Relaxed crystal structures

RaBa(O2)2 (Cmmm), relaxed in r2SCAN+rVV10:
{"group": "Cmmm", "cell": {"a": 5.459, "b": 6.874, "c": 5.459}, "sites": [["Ra", "2a", 0, 0, 0], ["Ba", "2c", 0.5, 0, 0.5], ["O", "4i", 0, 0.3924, 0], ["O", "4j", 0, 0.108, 0.5]]}

SrCa(O2)2 (C2/m), relaxed in r2SCAN+rVV10:
{"group": "C2/m", "cell": {"a": 6.185, "b": 4.768, "c": 5.473, "beta": 92.54}, "sites": [["Ca", "2a", 0, 0, 0], ["Sr", "2d", 0, 0.5, 0.5], ["O", "4i", 0.0906, 0, 0.4148], ["O", "4i", 0.3868, 0, 0.0383]]}

RaSr(O2)2 (C2/m), relaxed in r2SCAN+rVV10:
{"group": "C2/m", "cell": {"a": 6.45, "b": 5.265, "c": 5.897, "beta": 92.42}, "sites": [["Ra", "2a", 0, 0, 0], ["Sr", "2d", 0, 0.5, 0.5], ["O", "4i", 0.1145, 0, 0.4999], ["O", "4i", 0.4266, 0, 0.0926]]}

BaCa(O2)2 (C2/m), relaxed in r2SCAN+rVV10:
{"group": "C2/m", "cell": {"a": 6.199, "b": 5.073, "c": 5.619, "beta": 93}, "sites": [["Ba", "2a", 0, 0, 0], ["Ca", "2d", 0, 0.5, 0.5], ["O", "4i", 0.1189, 0, 0.5019], ["O", "4i", 0.4294, 0, 0.1009]]}
